Relaxed point defects in BiMgSrI (P-3m1)

Each is one defect in a periodic cell, named by the atoms that it adds and removes. Nearby atoms may have rearranged, and its site needn't be the most stable one. Unless it was free, the lattice is the bulk crystal's, which may come from another functional.

One I vacancy (Bi18I17Mg18Sr18, net moment 1 μB), relaxed in r2SCAN+rVV10:
71
Lattice="-14.3431 0 0 7.1715 -12.4215 0 -21.5146 12.4215 14.8679" pbc="T T T"
Mg -4.778 -11.043 0.995
Mg 0 -11.044 1.001
Mg 4.778 -11.043 0.995
Mg -7.172 -6.897 0.995
Mg -2.392 -6.902 0.984
Mg 2.392 -6.902 0.984
Mg -9.56 -2.759 1.001
Mg -4.783 -2.759 1.001
Mg 0 -2.759 0.984
Bi -7.172 -9.661 1.943
Bi 0 -5.521 1.944
Bi -2.389 -9.659 1.964
Bi 2.389 -9.659 1.964
Bi -9.564 -5.52 1.964
Bi -4.779 -5.52 1.964
Bi -11.953 -1.382 1.964
Bi -7.172 -1.38 1.974
Bi -2.39 -1.382 1.964
Sr -9.559 -8.282 3.984
Sr -4.784 -8.282 3.984
Sr 0 -8.276 3.992
Sr -11.957 -4.143 3.992
Sr -7.172 -4.149 4.006
Sr -2.386 -4.143 3.992
Sr -14.343 0.003 3.984
Sr -9.57 0.004 4.006
Sr -4.774 0.004 4.006
I -11.949 -6.903 5.772
I -7.172 -6.925 5.791
I -2.394 -6.903 5.772
I -14.343 -2.757 5.772
I -9.567 -2.763 5.777
I -4.776 -2.763 5.777
I -16.713 1.392 5.791
I -11.973 1.392 5.791
I -7.172 1.386 5.777
I -21.515 -1.38 9.095
I -16.719 -1.36 9.102
I -11.967 -1.36 9.102
I -23.929 2.763 9.102
I -19.1 2.763 9.102
I -26.306 6.878 9.102
I -21.515 6.901 9.093
I -16.724 6.878 9.102
Sr -23.902 -0.002 10.881
Sr -19.128 -0.002 10.881
Sr -14.343 0.079 10.868
Sr -26.364 4.101 10.868
Sr -21.515 4.138 10.87
Sr -16.665 4.101 10.868
Sr -28.686 8.285 10.881
Sr -23.907 8.282 10.87
Sr -19.122 8.282 10.87
Bi -26.284 1.373 12.912
Bi -21.515 1.38 12.91
Bi -16.745 1.373 12.912
Bi -28.686 5.534 12.912
Bi -23.92 5.512 12.892
Bi -19.11 5.512 12.892
Bi -31.076 9.661 12.91
Bi -26.296 9.661 12.91
Bi -21.515 9.678 12.892
Mg -28.686 2.76 13.83
Mg -23.903 2.759 13.875
Mg -19.126 2.759 13.875
Mg -31.077 6.903 13.875
Mg -26.295 6.903 13.875
Mg -21.515 6.901 13.851
Mg -33.465 11.04 13.875
Mg -28.686 11.041 13.882
Mg -23.907 11.04 13.875
